Relaxed structures: F-43m CuI(100) on Pbam PbZrO3(001)

4 cells of CuI(100) on 1 of PbZrO3(001), with [010] along [100]; the film is strained by −1.4% and −1.8% in the plane and +2.5% along its normal. The learned potential PET-MAD placed the film on the substrate, for up to three pairs of terminations. DFT then relaxed up to 6 Å on each side of the interface, with the rest of the substrate held and the rest of the film rigid, and the same atoms of each slab alone.

The interface (28 Cu, 28 I, 72 O, 24 Pb and 24 Zr atoms), relaxed in r2SCAN+rVV10:
176
Lattice="5.8805 0 0 0 11.8044 0 0 0 57.6" pbc="T T F"
Pb 0.816 1.592 6.559
Pb 3.758 4.315 6.558
Pb 1.85 7.668 6.901
O 4.185 7.847 6.862
O 1.24 9.854 6.862
Pb 4.792 10.034 6.895
O 4.606 2.264 7.025
O 1.671 3.641 7.024
O 0.28 0.316 8.451
O 3.228 5.578 8.457
O 0.258 6.092 8.693
O 3.192 11.617 8.689
Zr 4.489 7.271 8.828
Zr 1.544 10.436 8.827
Zr 4.364 1.495 8.962
Zr 1.427 4.406 8.961
O 2.529 8.52 8.967
O 5.467 9.186 8.966
O 2.973 2.888 9.468
O 0.034 3.013 9.466
Pb 1.242 1.542 10.949
Pb 4.179 4.365 10.949
O 4.12 7.146 10.892
O 1.182 10.557 10.89
O 4.71 1.018 10.971
O 1.774 4.884 10.972
Pb 1.685 7.46 10.96
Pb 4.629 10.252 10.962
O 0.182 2.816 12.733
O 3.122 3.086 12.733
O 2.759 8.718 12.733
O 5.699 8.989 12.733
Zr 4.36 1.469 12.998
Zr 1.42 4.433 12.998
Zr 4.46 7.371 12.998
Zr 1.52 10.335 12.998
O 2.94 0 13.179
O 0 5.902 13.179
O 0 0 13.386
O 2.94 5.902 13.386
Pb 1.189 1.45 15.043
O 4.562 1.858 15.043
O 1.622 4.045 15.043
Pb 4.129 4.452 15.043
Pb 1.752 7.352 15.043
O 4.259 7.76 15.043
O 1.319 9.947 15.043
Pb 4.692 10.354 15.043
O 0 0 16.701
O 2.94 5.902 16.701
O 2.94 0 16.908
O 0 5.902 16.908
Zr 4.36 1.469 17.089
Zr 1.42 4.433 17.089
Zr 4.46 7.371 17.089
Zr 1.52 10.335 17.089
O 0.182 2.816 17.354
O 3.122 3.086 17.354
O 2.759 8.718 17.354
O 5.699 8.989 17.354
O 4.705 1.11 19.14
Pb 1.231 1.52 19.14
Pb 4.172 4.382 19.14
O 1.764 4.792 19.14
O 4.116 7.013 19.14
Pb 1.709 7.422 19.14
Pb 4.649 10.284 19.14
O 1.176 10.694 19.14
O 0.182 2.816 20.926
O 3.122 3.086 20.926
O 2.759 8.718 20.926
O 5.699 8.989 20.926
Zr 4.36 1.469 21.191
Zr 1.42 4.433 21.191
Zr 4.46 7.371 21.191
Zr 1.52 10.335 21.191
O 2.94 0 21.372
O 0 5.902 21.372
O 0 0 21.579
O 2.94 5.902 21.579
Pb 1.189 1.45 23.236
O 4.562 1.858 23.236
O 1.622 4.045 23.236
Pb 4.129 4.452 23.236
Pb 1.752 7.352 23.236
O 4.259 7.76 23.236
O 1.319 9.947 23.236
Pb 4.692 10.354 23.236
O 0 0 24.894
O 2.94 5.902 24.894
O 2.939 0.002 25.055
O 5.879 5.901 25.064
Zr 4.356 1.466 25.27
Zr 1.426 4.437 25.272
Zr 4.453 7.369 25.273
Zr 1.526 10.337 25.271
O 0.147 2.845 25.58
O 3.099 3.071 25.579
O 2.786 8.736 25.581
O 5.739 8.956 25.584
O 4.62 1.137 27.335
O 1.642 4.78 27.334
O 4.249 7.018 27.334
O 1.268 10.672 27.335
Pb 1.276 1.599 27.425
Pb 4.297 4.312 27.401
Pb 1.575 7.495 27.411
Pb 4.608 10.203 27.433
O 3.021 2.99 29.039
O 2.868 8.813 29.036
O 0.08 2.915 29.089
O 5.814 8.882 29.079
Zr 4.366 1.433 29.288
Zr 1.526 4.468 29.293
Zr 4.357 7.329 29.293
Zr 1.523 10.374 29.287
O 2.944 0 29.484
O 0.006 5.903 29.499
O 2.943 5.901 29.611
O 0.002 11.801 29.571
Cu 0.015 5.908 31.404
Cu 0.011 0.001 31.467
I 4.327 1.598 32.575
I 1.563 4.329 32.567
I 4.35 7.489 32.567
I 1.587 10.219 32.574
Cu 2.959 0.005 34.083
Cu 0.017 2.959 34.113
Cu 2.96 5.907 34.065
Cu 0.022 8.855 34.113
I 1.485 1.471 35.619
I 4.425 4.445 35.618
I 1.492 7.368 35.618
I 4.432 10.343 35.619
Cu 0.018 0.004 37.142
Cu 2.959 2.956 37.142
Cu 0.018 5.907 37.142
Cu 2.959 8.858 37.142
I 4.429 1.48 38.675
I 1.489 4.431 38.675
I 4.429 7.382 38.675
I 1.489 10.333 38.675
Cu 2.959 0.004 40.208
Cu 0.018 2.956 40.208
Cu 2.959 5.907 40.208
Cu 0.018 8.858 40.208
I 1.489 1.48 41.741
I 4.429 4.431 41.741
I 1.489 7.382 41.741
I 4.429 10.333 41.741
Cu 0.018 0.004 43.274
Cu 2.959 2.956 43.274
Cu 0.018 5.907 43.274
Cu 2.959 8.858 43.274
I 4.429 1.48 44.807
I 1.489 4.431 44.807
I 4.429 7.382 44.807
I 1.489 10.333 44.807
Cu 2.959 0.004 46.34
Cu 0.018 2.956 46.34
Cu 2.959 5.907 46.34
Cu 0.018 8.858 46.34
I 4.435 4.425 47.848
I 4.435 10.327 47.848
I 1.496 1.475 47.895
I 1.496 7.378 47.895
Cu 2.994 2.923 49.533
Cu 0.049 5.869 49.532
Cu 2.994 8.825 49.533
Cu 0.049 11.772 49.532
Cu 5.37 3.492 50.221
Cu 5.37 9.394 50.221
I 4.374 1.353 51.061
I 1.626 4.495 51.061
I 4.374 7.255 51.061
I 1.626 10.398 51.061

The strained slab of F-43m CuI(100) alone (28 Cu and 28 I atoms), relaxed in r2SCAN+rVV10:
56
Lattice="5.8805 0 0 0 11.8044 0 0 0 32" pbc="T T F"
I 4.383 1.605 6.677
I 1.623 4.37 6.678
I 4.38 7.508 6.683
I 1.621 10.273 6.679
Cu 5.367 5.365 7.531
Cu 5.369 11.271 7.536
Cu 2.994 0.039 8.202
Cu 0.055 2.988 8.209
Cu 2.994 5.937 8.204
Cu 0.054 8.893 8.211
I 1.502 1.486 9.85
I 1.502 7.388 9.85
I 4.44 4.437 9.897
I 4.438 10.341 9.898
Cu 0.026 0.003 11.404
Cu 2.967 2.954 11.404
Cu 0.026 5.905 11.404
Cu 2.967 8.856 11.404
I 4.437 1.478 12.937
I 1.497 4.43 12.937
I 4.437 7.381 12.937
I 1.497 10.332 12.937
Cu 2.967 0.003 14.47
Cu 0.026 2.954 14.47
Cu 2.967 5.905 14.47
Cu 0.026 8.856 14.47
I 1.497 1.478 16.003
I 4.437 4.43 16.003
I 1.497 7.381 16.003
I 4.437 10.332 16.003
Cu 0.026 0.003 17.535
Cu 2.967 2.954 17.535
Cu 0.026 5.905 17.535
Cu 2.967 8.856 17.535
I 4.437 1.478 19.068
I 1.497 4.43 19.068
I 4.437 7.381 19.068
I 1.497 10.332 19.068
Cu 2.967 0.003 20.601
Cu 0.026 2.954 20.601
Cu 2.967 5.905 20.601
Cu 0.026 8.856 20.601
I 4.443 4.423 22.11
I 4.443 10.326 22.11
I 1.504 1.474 22.157
I 1.504 7.376 22.157
Cu 3.002 2.921 23.794
Cu 0.057 5.868 23.793
Cu 3.002 8.823 23.794
Cu 0.057 11.77 23.793
Cu 5.378 3.49 24.483
Cu 5.378 9.393 24.483
I 4.382 1.351 25.323
I 1.634 4.494 25.323
I 4.382 7.253 25.323
I 1.634 10.396 25.323

The interface (28 Cu, 28 I, 72 O, 24 Pb and 24 Zr atoms), relaxed in r2SCAN+rVV10:
176
Lattice="5.8805 0 0 0 11.8044 0 0 0 57.6" pbc="T T F"
Pb 1.123 1.361 6.663
Pb 4.069 4.543 6.671
Pb 1.805 7.257 6.679
Pb 4.75 10.448 6.678
O 4.814 0.945 6.802
O 1.878 4.953 6.803
O 3.997 6.843 6.804
O 1.06 10.867 6.804
O 0.334 2.697 8.483
O 3.272 3.201 8.482
O 2.614 8.608 8.483
O 5.556 9.095 8.478
Zr 4.384 1.483 8.769
Zr 1.443 4.419 8.769
O 5.875 5.896 8.837
Zr 4.435 7.383 8.768
Zr 1.496 10.324 8.769
O 2.944 11.802 8.839
O 2.935 5.903 9.307
O 5.878 11.8 9.308
Pb 1.174 1.439 10.843
O 4.551 1.85 10.831
O 1.608 4.05 10.831
Pb 4.113 4.468 10.844
Pb 1.763 7.347 10.845
O 4.275 7.749 10.831
O 1.337 9.956 10.831
Pb 4.701 10.369 10.846
O 0 0 12.495
O 2.94 5.902 12.495
O 2.94 0 12.702
O 0 5.902 12.702
Zr 4.36 1.469 12.883
Zr 1.42 4.433 12.883
Zr 4.46 7.371 12.883
Zr 1.52 10.335 12.883
O 0.182 2.816 13.148
O 3.122 3.086 13.148
O 2.759 8.718 13.148
O 5.699 8.989 13.148
O 4.705 1.11 14.934
Pb 1.231 1.52 14.934
Pb 4.172 4.382 14.934
O 1.764 4.792 14.934
O 4.116 7.013 14.934
Pb 1.709 7.422 14.934
Pb 4.649 10.284 14.934
O 1.176 10.694 14.934
O 0.182 2.816 16.72
O 3.122 3.086 16.72
O 2.759 8.718 16.72
O 5.699 8.989 16.72
Zr 4.36 1.469 16.985
Zr 1.42 4.433 16.985
Zr 4.46 7.371 16.985
Zr 1.52 10.335 16.985
O 2.94 0 17.166
O 0 5.902 17.166
O 0 0 17.373
O 2.94 5.902 17.373
Pb 1.189 1.45 19.03
O 4.562 1.858 19.03
O 1.622 4.045 19.03
Pb 4.129 4.452 19.03
Pb 1.752 7.352 19.03
O 4.259 7.76 19.03
O 1.319 9.947 19.03
Pb 4.692 10.354 19.03
O 0 0 20.688
O 2.94 5.902 20.688
O 2.94 0 20.895
O 0 5.902 20.895
Zr 4.36 1.469 21.076
Zr 1.42 4.433 21.076
Zr 4.46 7.371 21.076
Zr 1.52 10.335 21.076
O 0.182 2.816 21.341
O 3.122 3.086 21.341
O 2.759 8.718 21.341
O 5.699 8.989 21.341
O 4.705 1.11 23.127
Pb 1.231 1.52 23.127
Pb 4.172 4.382 23.127
O 1.764 4.792 23.127
O 4.116 7.013 23.127
Pb 1.709 7.422 23.127
Pb 4.649 10.284 23.127
O 1.176 10.694 23.127
O 0.152 2.84 24.891
O 3.09 3.054 24.864
O 2.768 8.725 24.888
O 5.703 8.985 24.909
Zr 4.386 1.484 25.169
Zr 1.434 4.423 25.165
Zr 4.454 7.369 25.164
Zr 1.505 10.332 25.167
O 0.017 5.913 25.361
O 2.967 11.778 25.359
O 2.949 5.896 25.6
O 0.004 11.803 25.616
O 4.363 1.794 27.233
O 1.572 4.069 27.225
O 4.317 7.735 27.225
O 1.471 9.98 27.229
Pb 4.542 10.454 27.232
Pb 4.193 4.53 27.348
Pb 1.699 7.268 27.294
Pb 1.372 1.37 27.373
O 2.929 5.905 28.914
O 5.857 11.779 28.868
O 5.857 5.874 28.996
O 2.897 0.03 29.065
Zr 4.409 1.489 29.185
Zr 1.378 4.38 29.18
Zr 4.506 7.436 29.181
Zr 1.462 10.281 29.182
O 0.107 2.826 29.371
O 3.037 3.049 29.431
O 2.888 8.786 29.441
O 5.837 8.903 29.439
Cu 2.995 3.013 31.329
Cu 2.898 8.793 31.34
I 4.491 1.36 32.461
I 1.369 4.526 32.465
I 4.497 7.249 32.47
I 1.374 10.423 32.465
Cu 5.875 2.935 33.973
Cu 2.932 5.89 34.01
Cu 5.873 8.843 33.971
Cu 2.933 11.791 34
I 1.466 1.473 35.513
I 4.404 4.402 35.513
I 1.463 7.378 35.514
I 4.402 10.307 35.512
Cu 2.934 2.939 37.037
Cu 5.874 5.89 37.037
Cu 2.934 8.841 37.037
Cu 5.874 11.792 37.037
I 4.404 1.463 38.57
I 1.464 4.414 38.57
I 4.404 7.365 38.57
I 1.464 10.316 38.57
Cu 5.874 2.939 40.103
Cu 2.934 5.89 40.103
Cu 5.874 8.841 40.103
Cu 2.934 11.792 40.103
I 1.464 1.463 41.635
I 4.404 4.414 41.635
I 1.464 7.365 41.635
I 4.404 10.316 41.635
Cu 2.934 2.939 43.168
Cu 5.874 5.89 43.168
Cu 2.934 8.841 43.168
Cu 5.874 11.792 43.168
I 4.404 1.463 44.701
I 1.464 4.414 44.701
I 4.404 7.365 44.701
I 1.464 10.316 44.701
Cu 5.874 2.939 46.234
Cu 2.934 5.89 46.234
Cu 5.874 8.841 46.234
Cu 2.934 11.792 46.234
I 1.47 1.457 47.742
I 1.47 7.359 47.742
I 4.411 4.41 47.789
I 4.411 10.312 47.789
Cu 2.965 2.901 49.426
Cu 0.029 5.857 49.427
Cu 2.965 8.804 49.426
Cu 0.029 11.759 49.427
Cu 2.405 0.524 50.116
Cu 2.405 6.426 50.116
I 4.541 1.527 50.956
I 1.409 4.287 50.955
I 4.541 7.43 50.956
I 1.409 10.189 50.955

The interface (28 Cu, 28 I, 72 O, 24 Pb and 24 Zr atoms), relaxed in r2SCAN+rVV10:
176
Lattice="5.8805 0 0 0 11.8044 0 0 0 57.6" pbc="T T F"
O 0.055 2.835 6.596
O 2.994 3.064 6.597
O 2.888 8.742 6.594
O 5.832 8.959 6.584
O 2.938 0.002 6.87
Zr 4.312 1.585 6.898
Zr 1.372 4.317 6.899
O 5.872 5.895 6.876
Zr 4.505 7.492 6.897
Zr 1.564 10.216 6.9
O 2.937 5.903 7.181
O 0.001 11.802 7.18
Pb 1.255 1.322 8.696
Pb 4.201 4.589 8.693
Pb 1.68 7.224 8.705
Pb 4.617 10.495 8.711
O 4.401 1.775 8.837
O 1.453 4.12 8.838
O 4.426 7.681 8.838
O 1.484 10.019 8.839
O 0.002 0 10.435
O 2.937 5.905 10.432
O 5.878 5.901 10.774
O 2.945 11.802 10.771
Zr 4.368 1.481 10.914
Zr 1.427 4.426 10.913
Zr 4.452 7.381 10.913
Zr 1.513 10.328 10.914
O 0.182 2.816 11.17
O 3.122 3.086 11.17
O 2.759 8.718 11.17
O 5.699 8.989 11.17
O 4.705 1.11 12.956
Pb 1.231 1.52 12.956
Pb 4.172 4.382 12.956
O 1.764 4.792 12.956
O 4.116 7.013 12.956
Pb 1.709 7.422 12.956
Pb 4.649 10.284 12.956
O 1.176 10.694 12.956
O 0.182 2.816 14.742
O 3.122 3.086 14.742
O 2.759 8.718 14.742
O 5.699 8.989 14.742
Zr 4.36 1.469 15.008
Zr 1.42 4.433 15.008
Zr 4.46 7.371 15.008
Zr 1.52 10.335 15.008
O 2.94 0 15.188
O 0 5.902 15.188
O 0 0 15.395
O 2.94 5.902 15.395
Pb 1.189 1.45 17.053
O 4.562 1.858 17.053
O 1.622 4.045 17.053
Pb 4.129 4.452 17.053
Pb 1.752 7.352 17.053
O 4.259 7.76 17.053
O 1.319 9.947 17.053
Pb 4.692 10.354 17.053
O 0 0 18.711
O 2.94 5.902 18.711
O 2.94 0 18.918
O 0 5.902 18.918
Zr 4.36 1.469 19.098
Zr 1.42 4.433 19.098
Zr 4.46 7.371 19.098
Zr 1.52 10.335 19.098
O 0.182 2.816 19.363
O 3.122 3.086 19.363
O 2.759 8.718 19.363
O 5.699 8.989 19.363
O 4.705 1.11 21.149
Pb 1.231 1.52 21.149
Pb 4.172 4.382 21.149
O 1.764 4.792 21.149
O 4.116 7.013 21.149
Pb 1.709 7.422 21.149
Pb 4.649 10.284 21.149
O 1.176 10.694 21.149
O 0.182 2.816 22.935
O 3.122 3.086 22.935
O 2.759 8.718 22.935
O 5.699 8.989 22.935
Zr 4.36 1.469 23.201
Zr 1.42 4.433 23.201
Zr 4.46 7.371 23.201
Zr 1.52 10.335 23.201
O 2.94 0 23.381
O 0 5.902 23.381
O 0 0 23.588
O 2.94 5.902 23.588
O 4.537 1.848 25.249
Pb 4.102 4.465 25.236
O 1.296 9.956 25.248
Pb 4.723 10.352 25.24
Pb 1.183 1.435 25.253
O 1.638 4.055 25.252
Pb 1.76 7.334 25.259
O 4.294 7.745 25.255
O 2.967 5.895 26.825
O 5.857 11.8 26.835
O 2.897 0.045 27.258
Zr 4.386 1.48 27.286
Zr 1.438 4.4 27.325
O 0.045 5.942 27.277
Zr 4.431 7.389 27.308
Zr 1.511 10.304 27.316
O 0.286 2.717 27.569
O 3.228 3.154 27.576
O 2.655 8.625 27.55
O 5.594 9.066 27.591
O 4.784 1 29.328
O 1.905 4.922 29.26
O 4.014 6.905 29.325
O 1.08 10.832 29.256
Pb 1.255 1.298 29.37
Pb 4.094 4.472 29.394
Pb 1.671 7.193 29.352
Pb 4.789 10.385 29.453
Cu 4.191 1.701 30.971
Cu 4.198 7.454 31.141
I 5.864 0.125 32.54
I 2.866 3.121 32.488
I 0.028 6.019 32.465
I 2.849 9.062 32.495
Cu 4.429 4.562 34.009
Cu 1.468 7.497 34.031
Cu 1.463 1.582 34.067
Cu 4.402 10.427 34.058
I 2.944 6.019 35.548
I 2.943 0.12 35.573
I 5.875 3.085 35.557
I 0.003 8.967 35.568
Cu 4.41 1.598 37.085
Cu 1.47 4.549 37.085
Cu 4.41 7.5 37.085
Cu 1.47 10.451 37.085
I 0 0.122 38.618
I 2.94 3.074 38.618
I 0 6.025 38.618
I 2.94 8.976 38.618
Cu 1.47 1.598 40.151
Cu 4.41 4.549 40.151
Cu 1.47 7.5 40.151
Cu 4.41 10.451 40.151
I 2.94 0.122 41.684
I 0 3.074 41.684
I 2.94 6.025 41.684
I 0 8.976 41.684
Cu 4.41 1.598 43.217
Cu 1.47 4.549 43.217
Cu 4.41 7.5 43.217
Cu 1.47 10.451 43.217
I 0 0.122 44.75
I 2.94 3.074 44.75
I 0 6.025 44.75
I 2.94 8.976 44.75
Cu 1.47 1.598 46.283
Cu 4.41 4.549 46.283
Cu 1.47 7.5 46.283
Cu 4.41 10.451 46.283
I 2.946 0.117 47.791
I 0.007 3.069 47.838
I 2.946 6.019 47.791
I 0.007 8.971 47.838
Cu 4.441 1.561 49.475
Cu 1.505 4.517 49.476
Cu 4.441 7.463 49.475
Cu 1.505 10.419 49.476
Cu 3.881 5.085 50.164
Cu 3.881 10.988 50.164
I 0.137 0.187 51.004
I 2.885 2.946 51.004
I 0.137 6.089 51.004
I 2.885 8.849 51.004
